Relaxed point defects in Cu3POSe3 (Cm)

Each is one defect in a periodic cell, named by the atoms that it adds and removes. Nearby atoms may have rearranged, and its site needn't be the most stable one. Unless it was free, the lattice is the bulk crystal's, which may come from another functional.

One Se vacancy (Cu18O6P6Se17, charge -2), relaxed in r2SCAN:
47
Lattice="4.1979 7.4543 4.9436 8.124 3.7272 -4.9116 -8.3052 3.7272 -4.9543" pbc="T T T"
Cu 2.574 5.741 -7.151
Cu 2.773 8.916 -7.114
Cu -1.671 6.336 -6.573
Se 4.727 5.381 -6.148
Se 0.481 5.622 -5.965
Se 0.742 9.108 -5.785
Se -3.733 6.902 -5.683
Cu 3.895 7.324 -5.153
P 4.526 3.746 -4.605
P -3.807 3.871 -4.528
P 4.555 10.95 -4.456
P 0.538 7.283 -4.364
O 3.27 3.745 -3.761
O 7.368 7.424 -3.56
O 3.347 10.833 -3.567
O -4.944 3.557 -3.502
Se 6.52 4.024 -3.501
Se -1.717 3.7 -3.358
O -0.633 7.309 -3.404
Se 2.551 7.18 -3.268
Se 6.501 11.02 -3.291
Cu -1.099 5.673 -2.129
Cu 7.035 5.889 -2.05
Cu 6.998 8.915 -2.06
Cu 2.904 9.336 -2.145
Cu 2.932 2.111 -2.029
Cu 2.98 4.958 -2.02
Cu -1.185 9.235 -1.892
Se -3.264 5.557 -1.05
Se -3.35 9.05 -0.975
Se 0.802 1.942 -0.946
Se 0.897 5.419 -0.853
Se 4.93 9.018 -0.898
Se 9.083 9.333 -0.921
Se 0.89 9.368 -0.832
Cu 4.916 5.388 -0.504
Cu -0.118 7.4 -0.144
Cu 8.066 7.366 -0.117
Cu 4.032 11.012 -0.132
P 0.544 3.658 0.539
P 4.756 7.254 0.567
O 3.523 7.433 1.494
Se 2.387 3.604 1.737
Se 6.74 7.506 1.782
Cu 2.991 5.774 2.669
Cu 3.021 9.109 2.714
Cu 4.113 7.35 4.675

One Se vacancy (Cu18O6P6Se17, charge -1, atomic moments summing to 0.6 μB), loosely relaxed in r2SCAN:
47
Lattice="4.1979 7.4543 4.9436 8.124 3.7272 -4.9116 -8.3052 3.7272 -4.9543" pbc="T T T"
Cu 2.786 5.87 -7.064
Cu 2.811 9.125 -7.062
Cu -1.366 5.37 -6.994
Se 4.86 5.482 -5.949
Se 0.709 5.637 -5.878
Se -3.404 5.684 -5.78
Se 0.749 9.221 -5.822
Cu 3.914 7.426 -5.08
Cu 7.998 3.755 -4.95
P 4.554 3.742 -4.527
P -3.571 3.817 -4.433
P 0.5 7.396 -4.422
P 4.57 11.184 -4.394
O 3.292 3.743 -3.674
O -4.792 3.758 -3.507
O -0.709 7.44 -3.496
O 7.505 7.458 -3.526
O 3.338 11.155 -3.494
Se -1.596 3.76 -3.279
Se 2.469 7.391 -3.257
Se 6.441 3.755 -3.216
Se 6.53 11.177 -3.232
Cu 7.354 5.745 -2.42
Cu 2.738 5.138 -2.257
Cu 2.92 2.159 -2.11
Cu -1.19 5.854 -2.114
Cu 6.955 9.07 -2.052
Cu 2.917 9.522 -2.121
Cu -1.206 9.253 -2.033
Se 0.822 1.978 -0.928
Se 0.823 5.561 -0.895
Se -3.29 5.705 -0.931
Se 4.877 8.969 -0.923
Se -3.325 9.234 -0.904
Se 9.04 9.383 -0.924
Se 0.857 9.47 -0.901
Cu 3.829 4.07 -0.405
Cu -0.189 7.541 -0.162
Cu 4.03 11.029 -0.189
Cu 8.087 7.437 -0.051
P 0.621 3.756 0.482
P 4.507 7.062 0.479
O 3.378 7.444 1.488
Se 2.584 3.763 1.618
Se 6.552 7.484 1.667
Cu 3.052 9.073 2.716
Cu 2.982 5.858 2.796

One Cu vacancy (Cu17O6P6Se18, charge -1), loosely relaxed in r2SCAN:
47
Lattice="4.1979 7.4543 4.9436 8.124 3.7272 -4.9116 -8.3052 3.7272 -4.9543" pbc="T T T"
Cu -1.294 5.4 -7.089
Cu 2.806 5.845 -7.044
Cu 2.704 9.123 -6.939
Se 0.538 9.099 -5.995
Se 4.829 5.426 -5.864
Se -3.39 5.491 -5.867
Se 0.733 5.652 -5.831
Cu 3.962 7.433 -5.079
Cu -0.101 11.1 -5.025
P 0.49 7.47 -4.466
P -3.638 3.73 -4.442
P 4.594 3.672 -4.398
P 4.585 11.191 -4.439
O 7.462 7.645 -3.571
O -4.85 3.719 -3.518
O 3.344 3.698 -3.517
O -0.711 7.451 -3.519
O 3.369 11.18 -3.516
Se -1.681 3.715 -3.274
Se 2.464 7.471 -3.307
Se 6.544 11.19 -3.292
Se 6.485 3.766 -3.222
Cu 7.002 9.106 -2.165
Cu 2.872 2.112 -2.104
Cu 2.99 5.396 -2.105
Cu -1.211 5.837 -2.146
Cu -1.223 9.101 -2.144
Cu 2.902 9.547 -2.135
Se 0.857 5.485 -1.014
Se -3.313 5.715 -0.977
Se 0.794 1.982 -0.902
Se 5.033 5.701 -0.943
Se -3.305 9.243 -0.932
Se 4.928 9.177 -0.936
Se 0.813 9.429 -0.939
Se 9.011 9.376 -0.905
Cu -0.119 7.437 -0.187
Cu 4.006 3.786 -0.144
Cu 4.007 11.131 -0.103
Cu 12.173 11.193 -0.053
P 0.559 3.795 0.477
P 4.682 7.397 0.481
O 3.476 7.435 1.425
Se 2.518 3.732 1.636
Se 6.641 7.459 1.661
Cu 2.972 5.821 2.803
Cu 2.992 9.061 2.809

One interstitial O atom (Cu18O7P6Se18, charge -2), loosely relaxed in r2SCAN:
49
Lattice="4.1979 7.4543 4.9436 8.124 3.7272 -4.9116 -8.3052 3.7272 -4.9543" pbc="T T T"
Cu 2.812 9.039 -6.954
Cu -1.163 5.404 -6.901
Cu 2.984 5.705 -6.924
Se 0.582 8.964 -6.005
Se -3.285 5.498 -5.791
Se 0.878 5.575 -5.687
Se 4.826 9.442 -5.672
Se 4.981 5.565 -5.649
Cu 3.839 7.467 -5.034
O 2.335 11.09 -5.046
Cu 0.229 11.066 -4.908
P 3.741 11.17 -4.567
P -3.576 3.721 -4.384
P 4.626 3.696 -4.399
P 0.483 7.389 -4.388
O -4.8 3.743 -3.49
O 3.418 3.702 -3.454
O -0.739 7.413 -3.467
O 7.555 7.411 -3.493
Se 6.686 11.383 -3.392
Se -1.655 3.744 -3.155
Se 6.577 3.65 -3.234
Se 2.44 7.501 -3.201
O 3.73 11.197 -3.033
Cu 6.935 5.846 -2.276
Cu 6.988 9.49 -2.16
Cu -1.143 1.606 -2.099
Cu 3.017 2.017 -2.088
Cu 2.958 5.381 -2.1
Cu -1.24 5.91 -1.987
Cu -1.271 9.062 -2.043
Cu 2.945 9.547 -1.988
Se 0.912 1.943 -0.909
Se 0.861 5.446 -0.947
Se 4.988 5.692 -0.905
Se -3.353 9.178 -0.853
Se 5.027 9.214 -0.902
Se 0.838 9.46 -0.94
Se 8.957 9.494 -0.938
Cu 4.048 3.743 -0.078
Cu 0.241 7.431 0.028
Cu 4.084 11.091 0.08
P 0.661 3.703 0.519
P 4.81 7.466 0.521
O 3.593 7.479 1.445
Se 2.577 3.726 1.707
Se 6.803 7.393 1.655
Cu 2.97 5.893 2.851
Cu 4.056 7.467 4.77

One interstitial Se atom (Cu18O6P6Se19, charge -2), loosely relaxed in r2SCAN:
49
Lattice="4.1979 7.4543 4.9436 8.124 3.7272 -4.9116 -8.3052 3.7272 -4.9543" pbc="T T T"
Cu 2.763 5.836 -7.041
Cu -1.133 5.527 -6.931
Se 0.341 8.72 -6.573
Cu 2.395 9.853 -6.237
Se -3.346 5.298 -5.939
Se 4.833 5.465 -5.901
Se 0.834 5.691 -5.682
Cu 4.198 7.532 -4.972
P 4.561 3.621 -4.548
P 4.742 11.436 -4.468
P -3.59 3.584 -4.393
P 0.722 7.791 -4.377
Se 1.58 9.963 -3.876
O 3.309 3.529 -3.672
O 7.406 7.462 -3.723
O 3.572 11.797 -3.607
O -4.816 3.577 -3.523
O -0.524 7.56 -3.485
Se 6.418 3.763 -3.289
Se -1.644 3.792 -3.239
Se 2.72 7.052 -3.248
Se 6.585 11.163 -3.227
Cu 2.93 1.976 -2.189
Cu -1.299 6.025 -2.216
Cu 6.687 6.163 -2.205
Cu 6.905 8.906 -2.177
Cu -1.187 1.685 -2.106
Cu 2.923 4.969 -2.143
Cu -0.983 9.125 -2.137
Cu 2.896 9.11 -2.056
Se 0.788 5.37 -1.107
Se -3.115 9.341 -1.088
Se 8.996 9.425 -1.149
Se -3.394 5.855 -0.992
Se 0.877 1.887 -0.932
Se 4.908 9.223 -0.92
Se 4.859 5.588 -0.842
Se 0.92 9.191 -0.669
Cu 8.301 7.228 -0.495
Cu 3.961 3.502 -0.201
Cu -0.14 7.219 -0.123
Cu 4.032 11.191 -0.076
Cu 12.125 11.151 -0.111
P 0.587 3.705 0.395
P 4.705 7.438 0.5
Se 6.754 7.427 1.439
O 3.504 7.493 1.444
Se 2.529 3.779 1.615
Cu 3.062 5.85 2.783

One interstitial Se atom (Cu18O6P6Se19, charge -1, atomic moments summing to 0.8 μB), relaxed in r2SCAN:
49
Lattice="4.1979 7.4543 4.9436 8.124 3.7272 -4.9116 -8.3052 3.7272 -4.9543" pbc="T T T"
Cu 2.79 5.866 -7.059
Cu -1.159 5.516 -6.982
Se 0.334 8.795 -6.537
Cu 2.389 9.864 -6.248
Se -3.337 5.321 -5.94
Se 4.851 5.45 -5.925
Se 0.817 5.734 -5.749
Cu -0.109 3.778 -4.999
Cu 4.21 7.481 -4.965
P 4.553 3.635 -4.552
P -3.57 3.606 -4.411
P 0.7 7.735 -4.377
P 4.753 11.415 -4.448
Se 1.559 9.908 -3.917
O 3.315 3.557 -3.659
O 7.401 7.47 -3.702
O 3.575 11.725 -3.577
O -4.795 3.586 -3.541
O -0.545 7.533 -3.485
Se 6.419 3.747 -3.305
Se 2.704 7.026 -3.256
Se -1.629 3.784 -3.249
Se 6.609 11.183 -3.223
Cu 6.644 6.114 -2.306
Cu 2.933 2.003 -2.175
Cu -1.311 5.999 -2.195
Cu 6.924 8.938 -2.188
Cu -1.164 1.674 -2.128
Cu 2.942 4.977 -2.108
Cu -1.014 9.116 -2.145
Cu 2.888 9.073 -2.082
Se 0.79 5.375 -1.088
Se -3.125 9.323 -1.064
Se 9.007 9.398 -1.1
Se -3.391 5.837 -0.954
Se 0.879 1.897 -0.923
Se 4.904 9.232 -0.928
Se 4.882 5.592 -0.832
Se 0.917 9.219 -0.728
Cu 8.221 7.218 -0.457
Cu 3.977 3.512 -0.168
Cu -0.115 7.241 -0.119
P 0.579 3.707 0.408
P 4.699 7.449 0.496
O 3.493 7.491 1.433
Se 6.719 7.44 1.482
Se 2.53 3.799 1.626
Cu 3.062 5.881 2.802
Cu 4.024 7.429 4.807

One interstitial Se atom (Cu18O6P6Se19, charge -3, atomic moments summing to 0.7 μB), loosely relaxed in r2SCAN:
49
Lattice="4.1979 7.4543 4.9436 8.124 3.7272 -4.9116 -8.3052 3.7272 -4.9543" pbc="T T T"
Cu 2.734 5.808 -7.021
Cu -1.19 5.551 -6.944
Se 0.298 8.814 -6.601
Cu 2.372 9.88 -6.145
Se -3.371 5.269 -5.94
Se 4.816 5.468 -5.918
Se 0.793 5.666 -5.703
Cu 4.253 7.536 -4.939
P 4.557 3.628 -4.548
P 4.77 11.437 -4.486
P -3.601 3.558 -4.386
P 0.733 7.816 -4.347
O 7.358 7.511 -3.801
Se 1.581 10.042 -3.817
O 3.313 3.547 -3.66
O 3.622 11.831 -3.618
O -4.836 3.546 -3.53
O -0.511 7.58 -3.433
Se -1.647 3.783 -3.258
Se 6.416 3.781 -3.305
Se 6.615 11.138 -3.261
Se 2.833 7.07 -3.178
Cu 2.914 1.984 -2.188
Cu -1.307 6.023 -2.249
Cu 6.636 6.234 -2.218
Cu 6.895 8.892 -2.197
Cu -1.209 1.644 -2.135
Cu 3.041 5.001 -2.064
Cu -0.94 9.143 -2.103
Cu 2.923 9.158 -2.02
Se 0.819 5.344 -1.176
Se 8.986 9.443 -1.167
Se -3.101 9.338 -1.112
Se 0.85 1.887 -0.955
Se -3.412 5.853 -1.021
Se 4.943 9.216 -0.881
Se 4.961 5.488 -0.714
Se 0.95 9.15 -0.626
Cu 8.285 7.249 -0.51
Cu 3.889 3.441 -0.203
Cu -0.153 7.161 -0.176
Cu 3.945 11.178 -0.171
P 0.561 3.717 0.362
P 4.723 7.407 0.504
O 3.507 7.469 1.433
Se 6.769 7.426 1.452
Se 2.487 3.761 1.615
Cu 3.062 5.831 2.779
Cu 3.998 7.407 4.781

One interstitial Cu atom (Cu19O6P6Se18, charge +1), loosely relaxed in r2SCAN:
49
Lattice="4.1979 7.4543 4.9436 8.124 3.7272 -4.9116 -8.3052 3.7272 -4.9543" pbc="T T T"
Cu 2.815 5.876 -7.083
Cu 2.829 9.099 -7.054
Se -3.366 5.449 -5.924
Se 4.824 5.453 -5.896
Se 0.731 5.695 -5.897
Se 0.749 9.217 -5.881
Cu 3.95 7.427 -5.081
P 0.486 7.453 -4.489
P -3.599 3.748 -4.445
P 4.595 3.719 -4.44
P 4.553 11.181 -4.422
O -0.743 7.461 -3.577
O -4.819 3.739 -3.53
O 3.375 3.738 -3.526
O 7.51 7.446 -3.504
O 3.311 11.163 -3.538
Se -1.635 3.737 -3.303
Se 6.552 3.707 -3.288
Se 2.45 7.461 -3.331
Se 6.498 11.207 -3.256
Cu 2.938 2.174 -2.178
Cu 7.071 5.808 -2.175
Cu -1.268 5.895 -2.216
Cu -1.267 9.039 -2.226
Cu 7.044 9.093 -2.187
Cu 2.909 12.779 -2.169
Cu 2.932 5.463 -2.079
Cu 2.909 9.493 -2.101
Cu -1.195 1.723 -2.048
Se 0.798 5.493 -0.968
Se 5.004 5.673 -0.961
Se 4.978 9.209 -0.98
Se 0.798 9.42 -0.957
Se 0.875 1.981 -0.946
Se -3.279 5.695 -0.94
Se -3.275 9.227 -0.933
Se 9.007 9.4 -0.903
Cu -0.465 7.467 -0.335
Cu 4.061 3.713 -0.154
Cu 8.118 7.422 -0.065
Cu 4.036 11.161 -0.137
Cu 1.932 7.449 -0.023
P 4.765 7.45 0.432
P 0.612 3.718 0.5
O 3.454 7.461 1.262
Se 2.582 3.728 1.624
Se 6.621 7.472 1.696
Cu 2.984 5.699 2.928
Cu 4.062 7.479 4.759

One interstitial P atom (Cu18O6P7Se18, charge +3), loosely relaxed in r2SCAN:
49
Lattice="4.1979 7.4543 4.9436 8.124 3.7272 -4.9116 -8.3052 3.7272 -4.9543" pbc="T T T"
Cu 2.772 5.932 -7.13
Cu 2.725 9.139 -7.076
Se -3.343 5.369 -5.997
Se 0.667 5.726 -5.979
Se 0.545 9.197 -6.032
Se 4.743 5.532 -5.856
Cu -0.418 3.898 -5.103
Cu -4.173 7.333 -5.132
P 0.327 7.482 -4.576
Cu 4.216 7.502 -4.601
P -3.639 3.683 -4.468
P 4.565 3.74 -4.472
P 4.584 11.144 -4.43
O -4.876 3.716 -3.571
O 3.315 3.651 -3.592
O 7.707 7.344 -3.553
O -0.881 7.459 -3.643
O 3.4 11.076 -3.464
Se 2.217 7.329 -3.331
Se 6.572 11.218 -3.256
Se -1.728 3.759 -3.242
Se 6.459 3.832 -3.25
P 5.245 8.129 -2.656
Cu 2.756 5.121 -2.27
Cu 7.184 9.141 -2.328
Cu 2.893 12.826 -2.331
Cu 2.956 2.036 -2.208
Cu -1.282 5.921 -2.156
Cu 6.641 6.207 -2.198
Cu 3.135 9.25 -2.177
Cu -1.154 8.981 -2.118
Cu -1.229 1.74 -1.99
Se 0.908 1.879 -0.978
Se 0.772 5.413 -1.015
Se -3.345 5.681 -0.957
Se 4.677 5.739 -0.957
Se -3.253 9.202 -0.879
Se 0.885 9.349 -0.935
Se 9.064 9.415 -0.921
Se 4.932 9.357 -0.561
Cu -0.028 7.383 -0.088
Cu 8.149 7.444 -0.102
Cu 12.21 11.172 -0.026
P 0.759 3.647 0.393
P 4.649 7.383 0.672
Se 2.671 3.746 1.606
O 3.435 7.384 1.573
Se 6.647 7.33 1.692
Cu 3.032 5.776 2.87

One interstitial P atom (Cu18O6P7Se18, charge +1), loosely relaxed in r2SCAN:
49
Lattice="4.1979 7.4543 4.9436 8.124 3.7272 -4.9116 -8.3052 3.7272 -4.9543" pbc="T T T"
Cu 2.813 9.157 -7.198
Cu 2.804 5.892 -7.057
Cu -1.286 5.3 -6.958
Se 0.694 9.174 -5.959
Se -3.408 5.462 -5.833
Se 0.767 5.676 -5.78
Se 4.703 9.348 -5.765
Se 4.784 5.547 -5.746
Cu -0.307 3.828 -4.938
Cu -4.164 7.273 -4.629
P 0.477 7.493 -4.473
P -3.679 3.691 -4.413
P 4.665 3.751 -4.379
P 4.549 11.19 -4.448
O 7.474 7.182 -4.178
Cu 4.594 7.419 -4.231
O -0.755 7.46 -3.571
O -4.915 3.733 -3.501
O 3.366 11.244 -3.49
O 3.477 3.732 -3.413
Se 6.657 3.612 -3.283
Se 2.409 7.651 -3.299
Se 6.55 11.289 -3.301
Se -1.789 3.734 -3.179
P 6.415 7.512 -2.916
Cu 3.044 1.919 -2.35
Cu 2.89 5.527 -2.417
Cu -1.293 9.049 -2.224
Cu -1.383 5.897 -2.064
Cu 2.762 9.747 -2.084
Cu -1.286 1.636 -2.044
Cu 6.877 9.421 -1.957
Cu 6.639 5.459 -1.88
Se 0.963 1.877 -1.196
Se 0.815 5.498 -1.18
Se -3.378 9.146 -1.061
Se 0.695 9.431 -0.935
Se 4.591 5.565 -0.753
Cu 7.633 7.414 -0.805
Se 4.701 9.275 -0.792
Se 8.974 9.484 -0.831
Cu -0.116 7.372 -0.177
P 0.762 3.662 0.108
P 4.606 7.451 0.553
Se 6.695 7.345 1.433
O 3.423 7.478 1.516
Se 2.315 3.802 1.729
Cu 2.851 5.986 2.842
Cu 4.193 7.471 4.761

One interstitial P atom (Cu18O6P7Se18, charge +2, atomic moments summing to 0.8 μB), loosely relaxed in r2SCAN:
49
Lattice="4.1979 7.4543 4.9436 8.124 3.7272 -4.9116 -8.3052 3.7272 -4.9543" pbc="T T T"
Cu 2.794 5.918 -7.138
Cu 2.715 9.146 -7.097
Se -3.357 5.351 -6.024
Se 0.686 5.723 -5.976
Se 0.548 9.192 -6.033
Se 4.754 5.524 -5.851
Cu -0.456 3.914 -5.142
P 0.339 7.474 -4.566
Cu 4.294 7.487 -4.587
P -3.656 3.671 -4.484
P 4.578 3.737 -4.462
P 4.591 11.138 -4.414
O -0.885 7.452 -3.651
O -4.895 3.711 -3.59
O 3.326 3.662 -3.585
O 7.707 7.342 -3.6
O 3.399 11.1 -3.457
Se 2.232 7.382 -3.357
Se -1.749 3.768 -3.263
Se 6.582 11.208 -3.251
Se 6.465 3.849 -3.237
P 5.264 8.107 -2.615
Cu 2.799 5.185 -2.262
Cu 7.173 9.142 -2.273
Cu 2.904 12.865 -2.3
Cu 2.937 2.025 -2.233
Cu -1.297 5.924 -2.168
Cu 6.667 6.253 -2.161
Cu 3.153 9.304 -2.168
Cu -1.176 8.953 -2.103
Cu -1.237 1.748 -2.026
Se 0.776 5.413 -1.051
Se 0.899 1.876 -1.001
Se -3.36 5.679 -0.959
Se 4.702 5.712 -0.915
Se -3.253 9.203 -0.852
Se 0.875 9.344 -0.945
Se 9.074 9.403 -0.898
Se 4.902 9.357 -0.507
Cu 4.101 3.568 -0.208
Cu -0.046 7.373 -0.116
Cu 8.103 7.434 -0.132
Cu 12.245 11.185 0.013
P 0.758 3.653 0.357
P 4.626 7.372 0.685
Se 2.663 3.742 1.58
O 3.421 7.371 1.602
Se 6.635 7.305 1.683
Cu 3.05 5.742 2.888

O in place of one Cu atom (Cu17O7P6Se18, charge +1), loosely relaxed in r2SCAN:
48
Lattice="4.1979 7.4543 4.9436 8.124 3.7272 -4.9116 -8.3052 3.7272 -4.9543" pbc="T T T"
Cu -1.225 5.385 -7.129
Cu 2.853 5.804 -7.089
Cu 2.847 9.167 -6.934
Se 0.667 9.056 -6.109
Se -3.337 5.403 -5.92
Se 0.79 5.626 -5.856
Se 4.806 5.38 -5.823
Cu 3.934 7.467 -5.194
Cu -4.062 7.313 -4.865
P 0.561 7.472 -4.552
P 4.588 3.611 -4.353
P -3.611 3.673 -4.448
P 4.655 11.172 -4.45
O -0.662 7.48 -3.628
O 7.535 7.697 -3.616
O -4.831 3.68 -3.538
O 3.347 3.682 -3.454
O 3.443 11.158 -3.526
Se 2.51 7.518 -3.365
Se -1.671 3.711 -3.25
Se 6.629 11.168 -3.31
Se 6.466 3.759 -3.183
Cu 2.941 5.413 -2.319
Cu -1.124 5.9 -2.259
Cu -1.221 9.068 -2.211
Cu 6.989 9.074 -2.168
Cu 2.892 2.057 -2.059
Cu 2.897 9.578 -2.145
Cu -1.23 1.665 -2.011
O 6.189 6.306 -1.451
Se 0.913 5.456 -1.092
Se -3.175 5.707 -1.015
Se -3.283 9.228 -0.952
Se 0.806 9.413 -0.994
Se 4.883 9.21 -0.902
Se 0.822 1.921 -0.846
Se 4.729 5.685 -0.8
Se 8.908 9.244 -0.787
Cu 7.644 7.17 -0.454
Cu -0.023 7.393 -0.212
Cu 4.011 11.172 -0.071
Cu 12.148 11.131 -0.01
P 0.624 3.793 0.441
P 4.561 7.542 0.63
O 3.352 7.539 1.548
Se 2.569 3.781 1.677
Se 6.582 7.459 1.661
Cu 2.879 5.765 3.02

O in place of one Cu atom (Cu17O7P6Se18, charge -1), loosely relaxed in r2SCAN:
48
Lattice="4.1979 7.4543 4.9436 8.124 3.7272 -4.9116 -8.3052 3.7272 -4.9543" pbc="T T T"
Cu 2.785 8.884 -7.089
Cu 2.769 5.862 -7.01
O -0.3 9.684 -6.294
Se -3.418 5.512 -5.886
Se 4.808 5.494 -5.869
Se 0.649 5.71 -5.909
Se 1.15 9.29 -5.433
Cu 3.912 7.51 -5.101
P -3.631 3.72 -4.51
P 4.597 11.213 -4.487
P 4.585 3.716 -4.433
P 0.605 7.358 -4.341
O 7.321 7.683 -3.688
O -4.857 3.69 -3.596
O 3.382 11.174 -3.559
O 3.336 3.703 -3.548
O -0.642 7.41 -3.463
Se -1.688 3.697 -3.322
Se 6.532 11.261 -3.31
Se 6.451 3.799 -3.223
Se 2.569 7.347 -3.204
Cu 6.901 9.138 -2.294
Cu -1.158 5.768 -2.155
Cu -1.25 9.194 -2.174
Cu 2.816 12.823 -2.246
Cu 2.831 2.139 -2.086
Cu 2.887 9.543 -2.142
Cu 3.013 5.234 -2.043
Se 0.87 5.471 -0.976
Se -3.265 5.742 -1.022
Se -3.346 9.252 -0.996
Se 0.792 9.404 -0.983
Se 8.943 9.479 -0.988
Se 0.712 1.965 -0.949
Se 4.89 9.161 -0.949
Se 5.017 5.612 -0.837
Cu 7.693 7.65 -0.412
Cu -0.091 7.411 -0.159
Cu 3.968 11.155 -0.2
Cu 3.868 3.736 -0.075
Cu 12.099 11.172 -0.094
P 0.47 3.758 0.458
P 4.601 7.369 0.49
O 3.362 7.403 1.391
Se 6.569 7.52 1.631
Se 2.382 3.613 1.71
Cu 2.924 9.008 2.731
Cu 2.91 5.745 2.765

O in place of one Cu atom (Cu17O7P6Se18, charge -3), loosely relaxed in r2SCAN:
48
Lattice="4.1979 7.4543 4.9436 8.124 3.7272 -4.9116 -8.3052 3.7272 -4.9543" pbc="T T T"
Cu 2.675 5.862 -7.073
Cu 2.832 9.241 -7.03
Se 0.684 9.232 -5.964
Se -3.317 5.509 -5.919
Se 4.682 5.468 -5.884
Se 0.589 5.668 -5.911
Cu 3.821 7.438 -5.057
P 4.408 3.657 -4.472
P 0.437 7.461 -4.508
P -3.569 3.766 -4.429
P 4.703 11.133 -4.388
Se 6.652 3.689 -3.701
O 3.18 3.602 -3.575
O -0.777 7.455 -3.58
O -4.813 3.767 -3.537
O 7.673 7.529 -3.501
O 3.45 11.121 -3.495
Se 2.347 7.482 -3.279
Se -1.626 3.748 -3.194
Se 6.616 11.079 -3.18
Cu 7.176 5.724 -2.546
Cu 2.815 12.881 -2.417
Cu 2.933 5.378 -2.224
Cu 2.891 1.986 -2.103
Cu -1.156 5.869 -2.088
Cu -1.161 9.061 -2.077
Cu 2.956 9.531 -2.098
Cu 6.833 8.987 -1.966
Cu -1.103 1.846 -1.757
Se 5.108 5.536 -1.454
Se -3.249 5.623 -0.885
Se 0.915 5.564 -0.94
Se 8.913 9.299 -0.882
Se 0.875 9.438 -0.882
Se 4.806 9.038 -0.768
Se -3.128 9.158 -0.752
Se 0.969 1.998 -0.698
O 11.193 11.087 -0.464
Cu 4.147 3.842 -0.25
Cu 7.921 7.365 -0.068
Cu -0.137 7.487 -0.15
Cu 4.085 11.091 -0.03
P 0.785 3.808 0.505
P 4.216 7.22 0.805
Se 2.782 3.899 1.651
Se 6.49 7.359 1.746
O 3.231 7.79 1.838
Cu 3.137 5.844 2.978

O in place of one Cu atom (Cu17O7P6Se18, charge -2, atomic moments summing to 0.8 μB), loosely relaxed in r2SCAN:
48
Lattice="4.1979 7.4543 4.9436 8.124 3.7272 -4.9116 -8.3052 3.7272 -4.9543" pbc="T T T"
Cu 2.697 5.887 -7.125
Cu 2.823 9.294 -7.029
Se 0.668 9.223 -5.978
Se 4.684 5.435 -5.918
Se -3.296 5.464 -5.947
Se 0.625 5.691 -5.929
Cu 3.818 7.402 -5.086
P 4.374 3.658 -4.495
P 0.445 7.467 -4.514
P -3.559 3.74 -4.446
P 4.693 11.112 -4.397
O 3.174 3.63 -3.56
Se 6.578 3.703 -3.645
O -4.802 3.775 -3.561
O -0.771 7.461 -3.591
O 7.679 7.525 -3.49
O 3.448 11.111 -3.492
Se 2.361 7.474 -3.296
Se -1.629 3.707 -3.201
Se 6.615 11.095 -3.199
Cu 7.079 5.757 -2.501
Cu 2.862 12.869 -2.405
Cu 2.927 5.367 -2.219
Cu 2.894 2.03 -2.07
Cu -1.184 5.847 -2.124
Cu -1.212 9.02 -2.068
Cu 2.958 9.514 -2.1
Cu 6.872 9.027 -2.011
Cu -1.075 1.776 -1.811
Se 5.044 5.583 -1.313
Se 0.886 5.544 -0.964
Se -3.258 5.603 -0.894
Se 0.858 9.427 -0.912
Se 4.851 9.127 -0.78
Se 8.898 9.27 -0.822
Se 0.973 1.983 -0.676
Se -3.166 9.152 -0.742
O 11.206 11.138 -0.394
Cu 4.168 3.757 -0.239
Cu -0.126 7.475 -0.158
Cu 7.871 7.319 -0.074
Cu 4.095 11.159 -0.018
P 0.784 3.809 0.505
P 4.399 7.328 0.73
Se 2.774 3.942 1.653
Se 6.518 7.384 1.782
O 3.32 7.697 1.76
Cu 3.045 5.853 3.111

O in place of one P atom (Cu18O7P5Se18, charge +1), loosely relaxed in r2SCAN:
48
Lattice="4.1979 7.4543 4.9436 8.124 3.7272 -4.9116 -8.3052 3.7272 -4.9543" pbc="T T T"
Cu 2.727 5.736 -6.997
Cu 2.765 9.195 -7.009
Se -3.362 5.262 -5.988
Se 4.84 5.485 -5.88
Se 0.679 9.186 -5.882
Se 0.667 5.609 -5.828
Cu 4.034 7.456 -4.938
P 4.592 3.729 -4.465
P 0.465 7.412 -4.459
P 4.66 11.201 -4.452
O -4.056 3.726 -3.948
O 3.361 3.741 -3.561
O -0.75 7.421 -3.54
O 7.518 7.438 -3.502
O 3.453 11.197 -3.512
Se 6.639 11.181 -3.353
Se 6.559 3.736 -3.302
Se 2.426 7.438 -3.266
Se -1.821 3.743 -3.224
O -5.079 3.729 -3.043
Cu -1.155 1.744 -2.167
Cu 2.917 5.318 -2.158
Cu -1.15 5.746 -2.167
Cu -1.13 9.12 -2.163
Cu 2.816 9.591 -2.225
Cu 2.827 12.801 -2.241
Cu 3 2.103 -2.144
Cu 6.972 5.84 -2.148
Cu 6.976 9.115 -2.137
Se 0.869 2.017 -0.982
Se -3.26 9.236 -0.99
Se 4.875 9.187 -0.993
Se 9.028 9.42 -0.954
Se 0.827 9.627 -1.043
Se 0.853 5.555 -0.932
Se 4.925 5.644 -0.918
Se -3.27 5.711 -0.949
Cu 4.081 3.535 -0.264
Cu -0.049 7.637 -0.292
Cu 8.148 7.457 -0.088
Cu 3.927 11.08 0.014
P 0.603 3.757 0.481
P 4.677 7.445 0.477
O 3.471 7.468 1.41
Se 2.602 3.751 1.572
Se 6.639 7.477 1.671
Cu 2.997 5.833 2.772
Cu 4.11 7.498 4.756
